Relaxed surfaces of MgSiAl6As8 (Pmn21)

Miller indices refer to the conventional cell with roughly a = 8.0 Å, b = 13.8 Å, c = 6.6 Å. A slab's termination, or an adsorbate's site, needn't be the most stable one. Unless it was free, the lattice is the bulk crystal's, which may come from another functional.

A (010) slab (12 Al, 16 As, 2 Mg and 2 Si atoms), relaxed in r2SCAN:
32
Lattice="6.6006 0 0 0 8.0692 0 0 0 25.9194" pbc="T T F"
As 5.843 4.035 6.862
As 5.864 0 7.127
Al 3.61 0 7.746
Al 3.666 4.035 7.76
As 2.401 2.017 8.334
Al 6.471 2.105 8.253
Al 6.471 5.964 8.253
As 2.401 6.052 8.334
As 5.723 2.138 10.624
As 5.723 5.931 10.624
Al 3.253 2.042 10.69
Al 3.253 6.027 10.69
As 2.298 4.035 11.715
Si 6.532 4.035 11.738
Mg 6.535 0 11.809
As 2.538 0 11.9
As 5.838 4.035 14.02
Mg 3.235 4.035 14.111
Si 3.232 0 14.181
As 5.598 0 14.204
Al 6.554 1.992 15.23
Al 6.554 6.077 15.23
As 2.423 1.896 15.295
As 2.423 6.173 15.295
As 5.701 2.018 17.585
As 5.701 6.051 17.585
Al 3.171 1.93 17.667
Al 3.171 6.14 17.667
Al 0.366 0 18.159
Al 0.31 4.035 18.173
As 2.564 4.035 18.792
As 2.542 0 19.058

A (110) slab (24 Al, 32 As, 4 Mg and 4 Si atoms), relaxed in r2SCAN:
64
Lattice="6.6006 0 0 0 16.0181 0 0 0 25.9889" pbc="T T F"
As 2.524 9.082 6.926
As 2.521 1.132 7.044
As 2.785 4.977 6.996
As 2.561 13.114 6.996
Mg 0.297 5.067 7.487
Al 0.341 13.094 7.743
Al 0.27 1.056 7.837
Al 0.339 9.115 7.795
Si 3.192 3.058 8.292
Al 3.17 7.088 8.257
Al 3.157 11.069 8.258
As 5.692 11.122 8.318
Al 3.164 15.1 8.317
As 5.606 3.021 8.351
As 5.691 15.055 8.403
As 5.697 7.138 8.45
As 2.425 3.022 10.539
Al 6.56 3.106 10.638
As 2.321 7.19 10.579
Si 6.568 7.135 10.656
As 2.428 11.099 10.66
Al 6.555 11.074 10.667
As 2.421 15.078 10.682
Al 6.55 15.089 10.761
Al 3.242 1.082 11.776
As 5.714 1.123 11.85
Mg 3.239 5.131 11.782
As 5.845 5.179 11.801
As 5.712 9.039 11.752
Al 3.241 9.082 11.797
Al 3.238 13.085 11.827
As 5.711 13.055 11.885
As 2.411 1.172 14.103
As 2.413 13.104 14.139
Al 6.538 1.142 14.162
Al 6.541 5.146 14.192
As 2.412 5.189 14.237
As 2.545 9.048 14.188
Mg 6.539 9.096 14.207
Al 6.542 13.146 14.213
Al 3.25 15.156 15.227
As 5.729 3.128 15.329
Al 3.254 3.153 15.322
Si 3.267 7.092 15.333
As 5.722 15.167 15.307
As 5.622 7.038 15.41
Al 3.26 11.121 15.351
As 5.725 11.205 15.45
As 2.397 7.089 17.538
As 2.306 11.206 17.638
As 2.39 15.19 17.586
As 2.391 3.106 17.67
Al 6.458 3.159 17.731
Al 6.471 7.139 17.731
Si 6.492 11.169 17.697
Al 6.465 15.145 17.672
Al 3.641 1.133 18.245
Al 3.64 5.112 18.194
Al 3.571 13.171 18.152
Mg 3.597 9.161 18.502
As 5.822 13.095 18.945
As 5.862 1.113 18.993
As 6.085 9.25 18.992
As 5.824 5.146 19.063

A (100) slab (24 Al, 32 As, 4 Mg and 4 Si atoms), relaxed in r2SCAN:
64
Lattice="6.6006 0 0 0 13.8371 0 0 0 30.4832" pbc="T T F"
As 5.792 9 7.021
As 2.463 11.653 7.152
Al 3.59 9.592 7.751
Al 0.185 11.033 7.763
As 2.761 1.161 8.956
As 5.84 5.596 9.045
As 5.61 12.62 9.147
As 2.396 8.02 9.172
Al 6.467 7.964 9.174
Si 3.197 12.705 9.166
Mg 0.265 1.004 9.417
Al 3.602 5.992 9.674
Al 3.258 2.216 11.122
As 2.419 11.536 11.088
As 2.421 4.57 11.211
Al 6.529 4.671 11.204
Al 3.245 9.227 11.198
As 5.726 9.232 11.209
Al 6.545 11.566 11.191
As 5.736 2.328 11.301
Si 6.573 1.236 13.215
As 2.33 1.283 13.196
Al 3.256 5.745 13.248
As 5.727 5.801 13.232
As 2.423 8.095 13.233
Al 6.55 8.092 13.217
Mg 3.252 12.733 13.221
As 5.854 12.795 13.236
As 5.728 2.308 15.132
Al 3.262 2.286 15.206
Al 6.558 4.617 15.202
As 5.727 9.238 15.213
As 2.426 4.599 15.27
Al 3.258 9.22 15.281
Al 6.562 11.551 15.277
As 2.428 11.529 15.351
As 2.554 1.042 17.248
Al 6.556 8.092 17.235
Mg 6.552 1.104 17.262
Al 3.249 5.745 17.266
As 5.723 5.742 17.251
As 2.426 8.036 17.251
Si 3.272 12.601 17.268
As 5.63 12.555 17.287
As 2.436 11.51 19.182
Al 3.244 2.271 19.292
As 2.426 4.605 19.274
Al 6.545 4.61 19.285
Al 3.229 9.166 19.28
As 5.722 9.267 19.272
As 5.72 2.301 19.395
Al 6.558 11.621 19.361
Al 0.302 7.845 20.809
Mg 3.566 12.834 21.066
Si 6.498 1.132 21.317
As 2.31 1.217 21.336
As 5.697 5.817 21.311
Al 3.167 5.873 21.309
As 2.539 8.241 21.438
As 6.061 12.676 21.527
Al 3.485 2.804 22.72
Al 0.29 4.245 22.732
As 5.763 2.184 23.331
As 2.492 4.838 23.462

A (120) slab (24 Al, 32 As, 4 Mg and 4 Si atoms), relaxed in r2SCAN:
64
Lattice="6.6006 0 0 0 21.2583 0 0 0 23.9314" pbc="T T F"
As 2.702 6.658 7.007
As 2.471 17.417 6.999
Mg 0.229 7.147 7.508
As 5.747 9.459 7.508
As 5.769 19.866 7.461
Al 0.239 17.751 7.791
Al 3.534 8.69 8.006
Al 3.505 19.301 8.022
As 2.493 3.089 8.251
As 2.529 13.718 8.312
Si 3.184 5.289 8.843
As 5.595 5.328 8.875
Al 3.151 15.993 8.895
Al 0.228 3.286 9.01
Al 0.283 13.861 9.004
As 5.677 15.981 9.019
As 2.302 10.088 9.546
Si 6.531 9.938 9.643
Al 6.529 20.519 9.694
As 2.412 20.616 9.756
Al 3.223 1.677 10.139
As 5.702 1.529 10.195
As 5.707 12.108 10.164
Al 3.228 12.292 10.155
As 2.409 6.073 10.946
Al 6.524 6.152 11.033
As 2.408 16.804 11.125
Al 6.528 16.838 11.213
Mg 3.212 8.527 11.424
As 5.841 8.511 11.45
Al 3.23 19.104 11.544
As 5.711 19.125 11.555
As 2.411 2.316 12.376
Al 6.53 2.336 12.387
As 2.541 12.93 12.481
Mg 6.513 12.914 12.508
Al 3.227 4.602 12.718
As 5.708 4.636 12.806
Al 3.223 15.288 12.899
As 5.709 15.368 12.986
As 2.402 19.912 13.736
Al 6.528 9.149 13.777
As 2.407 9.332 13.767
Al 6.523 19.763 13.792
As 5.713 0.824 14.176
Al 3.229 0.922 14.237
Si 3.231 11.503 14.288
As 5.602 11.353 14.385
As 2.376 5.459 14.912
Al 3.583 7.58 14.927
Al 3.528 18.155 14.921
Al 6.452 5.447 15.036
As 2.295 16.112 15.056
Si 6.484 16.152 15.088
As 5.829 7.723 15.619
As 5.793 18.352 15.68
Al 0.204 2.139 15.91
Al 0.234 12.75 15.925
Al 3.54 3.69 16.14
As 2.447 11.982 16.423
Mg 3.529 14.294 16.424
As 2.468 1.575 16.47
As 5.771 4.024 16.932
As 6.002 14.782 16.924
